Relaxed structures from a DFT study of Sc in place of Al paired with a vacancy of N at the 180° domain wall on (21-30) in wurtzite AlN

They can include metastable forms and reference structures, such as a clean host or a free molecule. Learned potentials proposed many of the starting structures, and made any amorphous part.

The defect with the wall at one place (Al107N107Sc, charge +1), relaxed in r2SCAN+rVV10:
215
Lattice="9.9454 0 0 0 8.2116 0 -0.0002 2.931 27.5021" pbc="T T T"
N 2.642 0.239 0.374
N 7.615 0.239 0.373
Al 9.529 0.25 0.378
Al 4.556 0.25 0.379
N 0.156 1.981 0.711
Al 2.07 1.969 0.714
N 5.128 1.981 0.713
Al 7.043 1.969 0.714
N 2.64 5.525 1.396
Al 4.559 5.527 1.402
N 7.612 5.525 1.395
Al 9.532 5.527 1.4
N 0.17 7.276 1.707
Al 2.056 7.27 1.698
N 5.143 7.276 1.709
Al 7.029 7.27 1.697
N 2.654 2.587 2.387
Al 4.544 2.585 2.38
N 7.627 2.587 2.386
Al 9.517 2.585 2.377
N 0.169 4.338 2.722
Al 2.06 4.343 2.716
N 5.141 4.338 2.727
Al 7.032 4.343 2.715
N 2.651 7.863 3.4
Al 4.547 7.865 3.399
N 7.624 7.863 3.398
Al 9.52 7.864 3.397
N 0.166 1.41 3.735
Al 2.063 1.409 3.735
N 5.138 1.411 3.74
Al 7.035 1.409 3.733
N 2.653 4.927 4.417
Al 4.548 4.927 4.415
N 7.624 4.927 4.415
Al 9.521 4.927 4.407
Al 2.065 6.686 4.745
Al 7.037 6.687 4.742
N 0.166 6.685 4.75
N 5.138 6.687 4.754
N 2.653 1.995 5.433
Al 4.55 1.995 5.426
N 7.625 1.996 5.431
Al 9.523 1.994 5.42
N 0.168 3.752 5.76
Al 2.065 3.754 5.761
N 5.138 3.754 5.774
Al 7.035 3.754 5.758
N 2.652 7.272 6.449
Al 4.55 7.273 6.439
N 7.626 7.273 6.444
Al 9.523 7.27 6.435
N 0.167 0.817 6.778
Al 2.064 0.819 6.775
N 5.139 0.821 6.788
Al 7.037 0.82 6.773
Al 9.522 4.338 7.436
N 2.655 4.34 7.465
Al 4.551 4.341 7.458
N 7.623 4.342 7.459
N 0.166 6.093 7.799
Al 2.064 6.098 7.79
N 5.137 6.102 7.805
Al 7.032 6.101 7.782
N 2.652 1.403 8.48
Al 4.548 1.408 8.469
N 7.627 1.406 8.477
Al 9.525 1.402 8.457
N 0.171 3.165 8.789
Al 2.068 3.162 8.801
N 5.136 3.165 8.826
Al 7.03 3.162 8.792
N 2.652 6.683 9.502
Al 4.544 6.687 9.491
N 7.627 6.691 9.487
Al 9.515 6.676 9.476
N 0.173 8.418 9.813
Al 2.064 8.441 9.827
N 5.139 8.445 9.838
Al 7.027 8.444 9.817
N 2.665 3.753 10.514
Al 4.553 3.76 10.516
N 7.633 3.762 10.494
Al 9.513 3.756 10.453
N 0.143 5.496 10.845
Al 2.074 5.496 10.817
N 5.128 5.51 10.831
Al 7.045 5.507 10.794
N 2.65 9.049 11.509
N 7.617 9.049 11.496
Al 9.525 9.035 11.457
Al 4.567 9.068 11.503
N 0.165 2.542 11.735
Al 2.07 2.565 11.826
Al 7.073 2.575 11.812
N 5.169 2.589 11.867
N 2.148 6.106 12.616
Al 5.226 6.129 12.59
N 7.152 6.131 12.584
Al 0.241 6.168 12.592
Al 2.744 7.847 12.943
N 4.656 7.85 12.943
Al 7.705 7.868 12.94
N 9.621 7.873 12.952
Sc 0.062 3.247 13.613
N 2.177 3.192 13.607
Al 5.252 3.188 13.63
N 7.294 3.204 13.615
Al 2.775 4.926 13.924
N 4.675 4.938 13.937
Al 7.653 5.008 13.944
Al 0.279 8.438 14.633
N 2.165 8.46 14.618
Al 5.229 8.453 14.616
N 7.116 8.452 14.617
Al 2.753 2.013 14.946
N 4.664 2.01 14.95
Al 7.708 1.972 15.006
N 9.583 1.912 15.06
N 2.16 5.519 15.617
N 7.137 5.536 15.643
Al 5.228 5.532 15.651
Al 0.281 5.567 15.697
Al 2.755 7.291 15.981
N 4.646 7.286 15.975
Al 7.717 7.298 15.992
N 9.615 7.28 15.986
N 2.169 2.582 16.648
Al 0.277 2.561 16.696
Al 5.227 2.589 16.669
N 7.12 2.591 16.666
Al 2.75 4.341 16.997
Al 7.715 4.343 17
N 9.62 4.336 16.961
N 4.645 4.353 16.984
Al 0.263 7.873 17.695
N 2.158 7.864 17.664
Al 5.234 7.869 17.681
N 7.132 7.872 17.671
Al 2.752 9.623 18.019
N 4.644 9.626 18.007
Al 7.718 9.629 18.031
N 9.617 9.622 18.035
Al 0.264 4.933 18.697
N 2.157 4.931 18.674
Al 5.235 4.935 18.693
N 7.135 4.934 18.678
Al 2.749 6.691 19.03
N 4.646 6.693 19.019
Al 7.719 6.693 19.034
N 9.617 6.687 19.02
Al 0.264 10.21 19.727
N 2.16 10.211 19.7
Al 5.232 10.212 19.713
N 7.128 10.213 19.707
Al 2.748 3.759 20.044
N 4.645 3.761 20.032
Al 7.718 3.76 20.047
N 9.617 3.76 20.031
Al 0.261 7.277 20.727
N 2.158 7.277 20.711
Al 5.234 7.279 20.725
N 7.131 7.279 20.714
Al 2.748 9.036 21.063
N 4.644 9.037 21.053
Al 7.719 9.037 21.067
N 9.617 9.034 21.06
Al 0.261 4.345 21.738
N 2.158 4.345 21.725
Al 5.233 4.345 21.737
N 7.13 4.346 21.728
Al 2.748 6.103 22.075
N 4.644 6.103 22.066
Al 7.72 6.104 22.076
N 9.617 6.102 22.067
N 2.159 9.623 22.747
N 7.13 9.623 22.749
Al 0.26 9.622 22.76
Al 5.232 9.623 22.756
Al 2.749 3.171 23.085
N 4.644 3.172 23.08
Al 7.721 3.172 23.087
N 9.617 3.171 23.08
Al 0.262 6.689 23.766
N 2.159 6.687 23.759
Al 5.234 6.69 23.765
N 7.131 6.688 23.76
Al 2.75 8.444 24.102
N 4.646 8.447 24.1
Al 7.722 8.445 24.103
N 9.618 8.446 24.102
Al 0.264 3.755 24.783
N 2.155 3.76 24.771
Al 5.236 3.756 24.783
N 7.128 3.76 24.772
Al 2.752 5.513 25.12
N 4.642 5.511 25.111
Al 7.725 5.513 25.121
N 9.615 5.511 25.111
Al 0.268 9.04 25.803
N 2.154 9.034 25.791
Al 5.24 9.04 25.802
N 7.126 9.034 25.791
Al 2.737 10.783 26.098
N 4.657 10.785 26.102
Al 7.709 10.783 26.098
N 9.629 10.785 26.102
Al 0.254 6.129 26.784
N 2.168 6.117 26.786
Al 5.226 6.129 26.785
N 7.14 6.117 26.786
Al 2.74 7.848 27.121
Al 7.712 7.848 27.121
N 4.654 7.859 27.125
N 9.626 7.858 27.124

The defect with the wall at one place (Al107N107Sc, charge +1), relaxed in r2SCAN+rVV10:
215
Lattice="9.9454 0 0 0 8.2116 0 -0.0002 2.931 27.5021" pbc="T T T"
N 2.643 0.239 0.374
Al 4.557 0.25 0.379
N 7.616 0.239 0.374
Al 9.53 0.25 0.378
N 0.157 1.981 0.712
Al 2.071 1.969 0.715
N 5.129 1.981 0.713
Al 7.044 1.969 0.715
N 2.642 5.525 1.396
Al 4.561 5.527 1.402
N 7.614 5.525 1.396
Al 9.534 5.527 1.4
N 0.172 7.276 1.708
Al 2.058 7.27 1.699
N 5.144 7.276 1.709
Al 7.031 7.27 1.699
N 2.656 2.587 2.388
Al 4.546 2.585 2.38
N 7.629 2.587 2.388
Al 9.519 2.585 2.378
N 0.172 4.338 2.723
Al 2.062 4.343 2.716
N 5.144 4.338 2.727
Al 7.035 4.343 2.715
N 2.654 7.862 3.401
Al 4.55 7.865 3.4
N 7.626 7.863 3.4
Al 9.523 7.864 3.399
N 0.168 1.409 3.737
Al 2.066 1.408 3.736
N 5.141 1.411 3.74
Al 7.038 1.408 3.735
N 2.656 4.927 4.417
Al 4.552 4.927 4.414
N 7.628 4.927 4.416
Al 9.524 4.927 4.409
Al 2.068 6.686 4.747
Al 7.041 6.687 4.746
N 0.169 6.685 4.754
N 5.142 6.687 4.755
N 2.657 1.994 5.434
Al 4.554 1.995 5.426
N 7.629 1.995 5.433
Al 9.527 1.993 5.422
N 0.172 3.752 5.761
Al 2.069 3.753 5.761
N 5.143 3.753 5.772
Al 7.039 3.753 5.758
Al 4.554 7.273 6.441
N 7.631 7.272 6.449
Al 9.528 7.27 6.44
N 2.656 7.271 6.452
N 0.171 0.817 6.783
Al 2.068 0.819 6.777
N 5.144 0.821 6.789
Al 7.041 0.82 6.776
Al 9.526 4.337 7.437
N 2.66 4.34 7.463
Al 4.555 4.34 7.455
N 7.629 4.34 7.459
N 0.171 6.09 7.806
Al 2.07 6.096 7.794
N 5.144 6.1 7.806
Al 7.041 6.098 7.789
N 2.657 1.405 8.484
Al 4.554 1.407 8.472
N 7.632 1.407 8.482
Al 9.532 1.401 8.465
N 0.176 3.168 8.79
Al 2.073 3.167 8.802
N 5.143 3.168 8.822
Al 7.036 3.166 8.793
N 2.653 6.678 9.505
Al 4.551 6.688 9.484
N 7.634 6.682 9.497
Al 9.529 6.674 9.484
N 0.174 8.42 9.821
Al 2.07 8.44 9.822
N 5.141 8.446 9.839
Al 7.035 8.44 9.814
Al 9.523 3.749 10.456
N 2.667 3.758 10.511
Al 4.559 3.755 10.509
N 7.637 3.764 10.496
Al 7.035 5.511 10.827
N 0.168 5.495 10.894
Al 2.072 5.508 10.858
N 5.153 5.513 10.851
N 2.666 9.036 11.531
Al 4.551 9.045 11.526
N 7.638 9.027 11.521
Al 9.522 9.007 11.493
N 0.163 2.532 11.734
Al 2.074 2.57 11.819
Al 7.075 2.569 11.802
N 5.166 2.579 11.853
N 2.663 6.121 12.533
Al 4.569 6.145 12.504
N 7.613 6.13 12.531
Al 9.512 6.163 12.543
N 0.163 7.869 12.873
Al 2.086 7.856 12.86
N 5.13 7.87 12.865
Al 7.034 7.881 12.858
N 2.174 3.198 13.6
Al 5.245 3.171 13.616
N 7.273 3.187 13.607
Sc 0.057 3.268 13.602
Al 2.781 4.909 13.954
N 4.734 4.926 13.95
Al 7.496 4.985 13.962
N 2.179 8.467 14.638
Al 5.209 8.46 14.65
N 7.127 8.454 14.643
Al 0.265 8.448 14.663
Al 2.749 2.009 14.941
N 4.653 2.012 14.948
N 9.579 1.925 15.048
Al 7.709 1.966 15.002
N 2.152 5.522 15.611
Al 0.261 5.559 15.643
Al 5.217 5.535 15.666
N 7.117 5.543 15.662
Al 2.746 7.293 15.976
N 4.632 7.282 15.979
Al 7.717 7.3 15.99
N 9.607 7.275 15.983
N 2.163 2.586 16.644
Al 0.271 2.569 16.691
Al 5.222 2.593 16.668
N 7.115 2.594 16.661
Al 2.738 4.343 16.997
Al 7.715 4.343 17.003
N 9.616 4.344 16.951
N 4.633 4.353 16.99
Al 0.259 7.87 17.693
N 2.152 7.864 17.663
Al 5.23 7.87 17.684
N 7.127 7.872 17.671
Al 2.745 9.623 18.014
N 4.639 9.627 18.004
Al 7.713 9.63 18.027
N 9.612 9.623 18.027
Al 0.258 4.936 18.688
N 2.15 4.934 18.673
Al 5.229 4.935 18.695
N 7.13 4.934 18.679
Al 2.744 6.693 19.029
N 4.641 6.693 19.02
Al 7.715 6.694 19.034
N 9.612 6.689 19.019
Al 0.26 10.211 19.722
N 2.156 10.211 19.697
Al 5.228 10.213 19.711
N 7.124 10.214 19.704
Al 2.743 3.759 20.042
N 4.64 3.761 20.033
Al 7.715 3.76 20.047
N 9.614 3.761 20.026
Al 0.257 7.277 20.725
N 2.154 7.278 20.711
Al 5.23 7.279 20.725
N 7.127 7.279 20.714
Al 2.744 9.037 21.061
N 4.641 9.037 21.052
Al 7.716 9.038 21.065
N 9.614 9.035 21.057
Al 0.258 4.346 21.735
N 2.155 4.345 21.724
Al 5.23 4.345 21.737
N 7.128 4.346 21.727
Al 2.745 6.104 22.074
N 4.642 6.104 22.066
Al 7.717 6.104 22.076
N 9.614 6.103 22.066
N 2.156 9.623 22.746
N 7.128 9.624 22.748
Al 0.258 9.622 22.758
Al 5.23 9.623 22.755
Al 2.746 3.172 23.084
N 4.643 3.172 23.08
Al 7.719 3.172 23.086
N 9.616 3.172 23.078
Al 0.26 6.689 23.765
N 2.157 6.687 23.759
Al 5.233 6.69 23.765
N 7.13 6.688 23.76
Al 2.749 8.445 24.1
N 4.644 8.447 24.1
Al 7.721 8.445 24.102
N 9.617 8.446 24.101
Al 0.263 3.756 24.782
N 2.154 3.76 24.771
Al 5.236 3.756 24.783
N 7.127 3.76 24.773
Al 2.752 5.513 25.12
N 4.642 5.511 25.111
Al 7.724 5.513 25.12
N 9.614 5.511 25.111
Al 0.268 9.04 25.802
N 2.154 9.034 25.79
Al 5.24 9.04 25.801
N 7.126 9.034 25.791
Al 2.737 10.783 26.098
N 4.657 10.785 26.102
Al 7.709 10.783 26.098
N 9.629 10.785 26.102
Al 0.254 6.129 26.784
N 2.169 6.117 26.786
Al 5.226 6.129 26.785
N 7.141 6.117 26.786
Al 2.741 7.848 27.121
Al 7.713 7.848 27.121
N 4.655 7.859 27.125
N 9.627 7.859 27.124

The defect with the wall at one place (Al107N107Sc, charge +1), relaxed in r2SCAN+rVV10:
215
Lattice="9.9454 0 0 0 8.2116 0 -0.0002 2.931 27.5021" pbc="T T T"
N 2.646 0.24 0.376
N 7.618 0.24 0.376
Al 4.56 0.251 0.38
Al 9.533 0.25 0.38
N 0.159 1.981 0.713
Al 2.074 1.97 0.716
N 5.132 1.982 0.714
Al 7.047 1.97 0.716
N 2.644 5.526 1.397
Al 4.564 5.528 1.402
N 7.616 5.526 1.398
Al 9.536 5.528 1.402
N 0.174 7.276 1.71
Al 2.061 7.271 1.7
N 5.147 7.277 1.71
Al 7.033 7.271 1.7
N 2.659 2.588 2.388
Al 4.549 2.586 2.38
N 7.632 2.588 2.389
Al 9.522 2.586 2.38
N 0.174 4.339 2.725
Al 2.065 4.344 2.716
N 5.146 4.339 2.727
Al 7.037 4.344 2.718
N 2.656 7.864 3.401
Al 4.553 7.866 3.401
N 7.629 7.864 3.402
Al 9.525 7.865 3.401
N 0.171 1.411 3.739
Al 2.068 1.41 3.736
N 5.144 1.412 3.741
Al 7.041 1.41 3.737
N 2.659 4.929 4.417
Al 4.554 4.929 4.414
N 7.63 4.928 4.419
Al 9.526 4.928 4.411
Al 2.071 6.688 4.747
Al 7.043 6.688 4.748
N 0.172 6.686 4.756
N 5.145 6.688 4.756
N 2.659 1.997 5.434
Al 4.556 1.997 5.426
N 7.632 1.996 5.435
Al 9.529 1.995 5.423
N 0.173 3.754 5.765
Al 2.071 3.756 5.76
N 5.146 3.755 5.772
Al 7.042 3.755 5.763
Al 4.557 7.275 6.441
Al 9.53 7.272 6.442
N 2.659 7.274 6.45
N 7.633 7.273 6.453
N 0.174 0.819 6.784
Al 2.071 0.822 6.775
N 5.146 0.823 6.788
Al 7.044 0.821 6.778
Al 9.527 4.34 7.442
N 2.663 4.344 7.461
Al 4.559 4.343 7.454
N 7.631 4.341 7.466
N 0.174 6.093 7.809
Al 2.072 6.099 7.791
N 5.147 6.102 7.806
Al 7.044 6.1 7.795
N 2.658 1.41 8.481
Al 4.557 1.41 8.469
N 7.635 1.407 8.482
Al 9.532 1.403 8.464
N 0.175 3.17 8.796
Al 2.073 3.171 8.797
N 5.147 3.168 8.819
Al 7.042 3.165 8.806
N 2.658 6.685 9.5
Al 4.559 6.691 9.486
N 7.635 6.685 9.507
Al 9.528 6.678 9.489
N 0.173 8.427 9.823
Al 2.07 8.444 9.816
Al 7.041 8.449 9.822
N 5.147 8.45 9.834
Al 9.518 3.746 10.465
N 2.673 3.767 10.501
Al 4.567 3.764 10.495
N 7.626 3.751 10.515
Al 2.07 5.513 10.836
Al 7.048 5.51 10.842
N 0.168 5.497 10.893
N 5.153 5.52 10.856
N 2.676 9.038 11.521
Al 4.564 9.035 11.519
N 7.629 9.04 11.531
Al 9.517 9.019 11.494
N 0.207 2.537 11.748
Al 2.081 2.572 11.803
N 5.133 2.589 11.877
Al 7.042 2.587 11.878
N 2.669 6.135 12.529
Al 4.565 6.133 12.526
N 7.637 6.097 12.569
Al 9.525 6.154 12.564
Al 2.082 7.882 12.848
N 0.162 7.876 12.865
N 5.135 7.864 12.862
Al 7.05 7.865 12.86
Al 4.542 3.186 13.537
N 2.511 3.198 13.555
N 7.612 3.203 13.565
Sc 9.73 3.27 13.576
N 5.053 4.936 13.894
Al 7.004 4.92 13.887
Al 2.284 4.996 13.909
N 2.168 8.447 14.639
Al 5.222 8.472 14.641
N 7.136 8.46 14.639
Al 0.258 8.434 14.661
Al 2.715 1.966 15.005
N 4.619 1.994 14.967
Al 7.719 1.971 14.992
N 9.624 1.915 15.063
N 2.177 5.536 15.661
Al 5.213 5.541 15.687
N 7.123 5.531 15.652
Al 0.276 5.557 15.674
Al 2.763 7.301 15.99
N 4.639 7.291 15.975
Al 7.715 7.276 15.972
N 9.607 7.265 15.982
Al 0.266 2.568 16.703
N 2.152 2.59 16.667
Al 5.23 2.591 16.652
N 7.12 2.591 16.65
Al 2.752 4.338 17.014
N 4.635 4.346 16.991
Al 7.712 4.348 16.983
N 9.616 4.34 16.955
Al 0.257 7.87 17.692
N 2.154 7.869 17.669
Al 5.239 7.873 17.683
N 7.133 7.866 17.663
Al 2.751 9.623 18.031
N 4.645 9.63 18.003
Al 7.713 9.625 18.02
N 9.61 9.62 18.035
Al 0.258 4.934 18.693
N 2.152 4.933 18.681
Al 5.237 4.933 18.697
N 7.135 4.93 18.674
Al 2.746 6.693 19.033
N 4.644 6.692 19.017
Al 7.717 6.691 19.028
N 9.615 6.687 19.02
Al 0.26 10.208 19.727
N 2.158 10.212 19.706
Al 5.232 10.213 19.71
N 7.127 10.211 19.701
Al 2.746 3.76 20.049
N 4.643 3.761 20.034
Al 7.718 3.758 20.043
N 9.616 3.759 20.029
Al 0.259 7.276 20.727
N 2.157 7.278 20.713
Al 5.233 7.278 20.724
N 7.13 7.277 20.711
Al 2.748 9.036 21.067
N 4.644 9.037 21.052
Al 7.718 9.036 21.063
N 9.615 9.033 21.061
Al 0.26 4.345 21.737
N 2.156 4.346 21.729
Al 5.233 4.345 21.738
N 7.131 4.345 21.726
Al 2.747 6.104 22.076
N 4.644 6.103 22.066
Al 7.719 6.103 22.074
N 9.616 6.102 22.067
N 2.159 9.623 22.75
N 7.131 9.623 22.748
Al 0.26 9.621 22.76
Al 5.233 9.623 22.755
Al 2.749 3.172 23.087
N 4.645 3.172 23.081
Al 7.721 3.171 23.086
N 9.618 3.171 23.08
Al 0.262 6.689 23.766
N 2.16 6.688 23.761
Al 5.235 6.69 23.765
N 7.132 6.687 23.76
Al 2.751 8.445 24.103
N 4.647 8.447 24.101
Al 7.723 8.445 24.102
N 9.619 8.446 24.103
Al 0.265 3.755 24.784
N 2.156 3.76 24.774
Al 5.238 3.755 24.784
N 7.129 3.76 24.773
Al 2.754 5.513 25.121
N 4.644 5.511 25.112
Al 7.726 5.513 25.121
N 9.617 5.511 25.112
Al 0.27 9.04 25.803
N 2.156 9.034 25.792
Al 5.242 9.04 25.802
N 7.128 9.034 25.792
Al 2.739 10.783 26.099
N 4.659 10.785 26.103
Al 7.712 10.783 26.099
N 9.632 10.785 26.103
Al 0.256 6.129 26.786
N 2.171 6.118 26.787
Al 5.229 6.129 26.785
N 7.144 6.117 26.787
Al 2.743 7.849 27.122
Al 7.715 7.849 27.122
N 4.657 7.859 27.126
N 9.629 7.859 27.126

The defect with the wall at one place (Al107N107Sc, charge +1), relaxed in r2SCAN+rVV10:
215
Lattice="9.9454 0 0 0 8.2116 0 -0.0002 2.931 27.5021" pbc="T T T"
N 2.644 0.24 0.376
N 7.617 0.24 0.374
Al 4.559 0.251 0.38
Al 9.532 0.251 0.379
N 0.157 1.982 0.714
Al 2.072 1.97 0.716
N 5.131 1.982 0.714
Al 7.046 1.97 0.716
N 2.642 5.526 1.398
Al 4.562 5.528 1.403
N 7.614 5.526 1.397
Al 9.534 5.528 1.402
N 0.172 7.277 1.711
Al 2.058 7.271 1.7
N 5.145 7.277 1.71
Al 7.031 7.271 1.699
N 2.656 2.588 2.39
Al 4.546 2.586 2.381
N 7.629 2.588 2.389
Al 9.519 2.586 2.381
N 0.171 4.339 2.727
Al 2.062 4.344 2.718
N 5.144 4.339 2.728
Al 7.035 4.344 2.717
N 2.652 7.864 3.402
Al 4.549 7.866 3.4
N 7.626 7.864 3.401
Al 9.522 7.865 3.402
N 0.167 1.411 3.741
Al 2.064 1.409 3.737
N 5.14 1.412 3.741
Al 7.037 1.409 3.736
N 2.654 4.928 4.419
Al 4.55 4.928 4.414
N 7.627 4.928 4.419
Al 9.523 4.928 4.413
Al 2.066 6.688 4.748
Al 7.04 6.688 4.747
N 0.167 6.687 4.759
N 5.141 6.688 4.754
N 2.654 1.996 5.436
Al 4.551 1.996 5.426
N 7.627 1.996 5.435
Al 9.525 1.995 5.426
N 0.168 3.754 5.769
Al 2.066 3.755 5.763
N 5.141 3.754 5.771
Al 7.038 3.755 5.762
Al 4.551 7.275 6.438
Al 9.525 7.272 6.446
N 2.653 7.273 6.453
N 7.628 7.274 6.451
N 0.169 0.82 6.788
Al 2.065 0.821 6.779
N 5.141 0.821 6.788
Al 7.039 0.821 6.778
Al 9.522 4.341 7.447
N 2.656 4.341 7.464
Al 4.552 4.341 7.452
N 7.626 4.341 7.465
N 0.167 6.095 7.815
Al 2.064 6.098 7.795
N 5.141 6.1 7.801
Al 7.039 6.1 7.792
N 2.652 1.409 8.485
Al 4.55 1.409 8.468
N 7.628 1.407 8.482
Al 9.526 1.405 8.469
N 0.168 3.171 8.805
Al 2.066 3.17 8.804
N 5.14 3.167 8.818
Al 7.036 3.165 8.803
N 2.647 6.681 9.504
Al 4.547 6.688 9.474
N 7.631 6.686 9.5
Al 9.523 6.68 9.498
N 0.167 8.432 9.83
Al 2.063 8.443 9.824
N 5.14 8.443 9.832
Al 7.038 8.446 9.823
N 2.659 3.766 10.511
Al 4.551 3.761 10.492
N 7.624 3.754 10.511
Al 9.519 3.751 10.477
N 5.152 5.517 10.839
Al 7.046 5.513 10.831
N 0.153 5.506 10.91
Al 2.055 5.514 10.853
N 2.657 9.028 11.529
Al 4.548 9.034 11.507
N 7.625 9.037 11.528
Al 9.52 9.025 11.502
N 0.194 2.555 11.784
Al 2.076 2.574 11.827
Al 7.026 2.581 11.848
N 5.125 2.582 11.858
N 2.676 6.138 12.527
Al 4.573 6.16 12.48
N 7.593 6.102 12.561
Al 9.508 6.133 12.603
N 0.164 7.875 12.894
Al 2.055 7.875 12.889
N 5.152 7.88 12.884
Al 7.036 7.882 12.889
Al 4.555 3.106 13.555
N 2.61 3.162 13.569
N 7.534 3.198 13.569
Sc 9.615 3.292 13.601
N 4.92 4.941 13.909
Al 6.963 4.938 13.874
Al 2.65 4.972 13.943
N 2.651 8.454 14.559
Al 4.561 8.465 14.566
N 7.611 8.47 14.564
Al 9.523 8.467 14.575
Al 2.093 1.961 14.938
N 5.107 1.988 14.917
Al 7.025 1.983 14.911
N 0.192 1.935 14.979
N 2.191 5.521 15.635
N 7.092 5.521 15.636
Al 0.286 5.559 15.584
Al 5.204 5.545 15.713
Al 7.704 7.247 15.999
Al 2.741 7.277 16.021
N 4.649 7.273 16.01
N 9.624 7.252 15.992
Al 0.274 2.588 16.727
N 2.192 2.596 16.696
Al 5.219 2.596 16.706
N 7.139 2.596 16.674
N 9.626 4.357 16.924
Al 2.753 4.336 17.018
N 4.633 4.345 17.005
Al 7.727 4.341 16.968
Al 0.26 7.868 17.674
N 2.151 7.872 17.674
Al 5.245 7.872 17.687
N 7.134 7.869 17.663
Al 2.759 9.624 18.031
N 4.646 9.62 18.02
Al 7.723 9.628 18.013
N 9.614 9.62 18.022
Al 0.259 4.945 18.674
N 2.153 4.94 18.68
Al 5.245 4.937 18.705
N 7.143 4.934 18.663
Al 2.75 6.694 19.039
N 4.648 6.693 19.024
Al 7.723 6.693 19.03
N 9.618 6.695 19.016
Al 0.264 10.21 19.721
N 2.16 10.212 19.708
Al 5.239 10.212 19.721
N 7.134 10.21 19.699
Al 2.747 3.761 20.047
N 4.647 3.761 20.036
Al 7.723 3.759 20.035
N 9.621 3.763 20.016
Al 0.262 7.279 20.723
N 2.16 7.28 20.716
Al 5.236 7.279 20.728
N 7.133 7.278 20.711
Al 2.75 9.038 21.069
N 4.647 9.037 21.058
Al 7.722 9.038 21.062
N 9.619 9.036 21.057
Al 0.262 4.347 21.729
N 2.159 4.347 21.727
Al 5.236 4.346 21.739
N 7.135 4.346 21.721
Al 2.749 6.104 22.077
N 4.647 6.103 22.068
Al 7.722 6.104 22.073
N 9.619 6.104 22.064
N 7.133 9.624 22.747
Al 0.262 9.623 22.758
N 2.16 9.625 22.751
Al 5.235 9.624 22.759
Al 2.75 3.173 23.087
N 4.647 3.173 23.082
Al 7.724 3.173 23.083
N 9.62 3.174 23.076
Al 0.264 6.69 23.764
N 2.161 6.688 23.762
Al 5.237 6.69 23.767
N 7.134 6.688 23.759
Al 2.752 8.445 24.104
N 4.648 8.447 24.103
Al 7.725 8.445 24.101
N 9.621 8.447 24.101
Al 0.266 3.757 24.781
N 2.157 3.761 24.773
Al 5.239 3.756 24.784
N 7.131 3.761 24.771
Al 2.754 5.514 25.122
N 4.645 5.512 25.113
Al 7.727 5.514 25.12
N 9.617 5.512 25.111
Al 0.27 9.04 25.803
N 2.156 9.035 25.793
Al 5.243 9.041 25.804
N 7.129 9.034 25.791
Al 2.739 10.784 26.099
N 4.659 10.786 26.104
Al 7.712 10.784 26.098
N 9.632 10.786 26.102
Al 0.256 6.13 26.785
N 2.171 6.118 26.788
Al 5.229 6.13 26.786
N 7.143 6.117 26.787
Al 2.742 7.849 27.123
Al 7.715 7.849 27.122
N 4.657 7.86 27.127
N 9.629 7.86 27.126
